Relaxed structures: Pm-3m YbHg(110) on Pm-3m TiRe(110)

2 cells of YbHg(110) on 3 of TiRe(110), with [1-10] along [1-11]; the film is strained by +4.3% and +4.3% in the plane and −3.1% along its normal. The learned potential PET-MAD placed the film on the substrate, for up to three pairs of terminations. DFT then relaxed up to 6 Å on each side of the interface, with the rest of the substrate held and the rest of the film rigid, and the same atoms of each slab alone.

The interface (10 Hg, 18 Re, 18 Ti and 10 Yb atoms), relaxed in r2SCAN+rVV10:
56
Lattice="3.0969 4.3797 0 -6.1938 4.3797 0 0 0 38.4" pbc="T T F"
Ti 0.002 2.188 7.22
Ti -3.095 6.567 7.22
Ti 0.002 6.567 7.22
Re -4.645 4.374 7.299
Re -1.548 4.374 7.299
Re 1.549 4.374 7.299
Re -1.547 2.188 9.354
Ti -6.192 4.378 9.416
Ti -3.095 4.378 9.416
Ti 0.002 4.378 9.416
Re -4.644 6.568 9.354
Re -1.547 6.568 9.354
Ti -0.001 2.19 11.565
Re -4.645 4.379 11.575
Re -1.548 4.379 11.575
Re 1.549 4.379 11.575
Ti -3.098 6.569 11.565
Ti -0.001 6.569 11.565
Re -1.548 2.189 13.755
Re 1.548 2.191 13.755
Ti -6.19 4.38 13.754
Ti -3.1 4.379 13.754
Ti 0.001 4.38 13.754
Re -1.548 6.567 13.755
Ti -3.098 2.214 15.95
Ti 0.004 2.167 15.95
Re -1.554 4.382 15.944
Re 1.557 4.379 15.944
Ti -3.096 6.571 15.934
Re -4.644 4.381 15.966
Ti 0.002 4.38 17.932
Ti -3.052 4.457 18.078
Ti -3.138 8.687 18.078
Re 1.465 2.195 18.17
Re -1.458 6.569 18.17
Re -1.548 2.19 18.28
Hg 0.021 1.256 20.633
Hg -3.102 3.14 20.635
Yb 0.01 4.389 20.744
Yb -3.089 6.576 20.692
Yb -1.538 2.2 23.215
Hg 1.555 3.294 23.208
Yb -4.636 4.39 23.163
Hg -1.533 5.486 23.208
Hg 0.01 1.104 25.704
Hg -3.087 3.294 25.704
Yb 0.01 4.389 25.704
Yb -3.087 6.579 25.704
Yb -1.535 2.199 28.293
Yb -4.632 4.389 28.293
Hg 1.561 3.297 28.377
Hg -1.536 5.487 28.377
Hg 0.01 1.101 30.852
Hg -3.087 3.29 30.852
Yb 0.011 4.388 30.952
Yb -3.086 6.577 30.952

The strained slab of Pm-3m YbHg(110) alone (10 Hg and 10 Yb atoms), relaxed in r2SCAN+rVV10:
20
Lattice="3.0969 4.3797 0 -6.1938 4.3797 0 0 0 24" pbc="T T F"
Yb 0.016 4.395 6.987
Yb -3.081 6.585 6.987
Hg 0.017 1.11 7.065
Hg -3.081 3.299 7.066
Yb -1.532 2.205 9.51
Hg 1.565 3.301 9.469
Yb -4.629 4.396 9.51
Hg -1.532 5.491 9.469
Hg 0.016 1.112 11.997
Hg -3.081 3.302 11.997
Yb 0.016 4.397 11.997
Yb -3.081 6.587 11.997
Yb -1.529 2.207 14.586
Yb -4.626 4.396 14.586
Hg 1.567 3.305 14.67
Hg -1.53 5.495 14.67
Hg 0.016 1.108 17.145
Hg -3.081 3.298 17.145
Yb 0.017 4.396 17.245
Yb -3.08 6.585 17.245
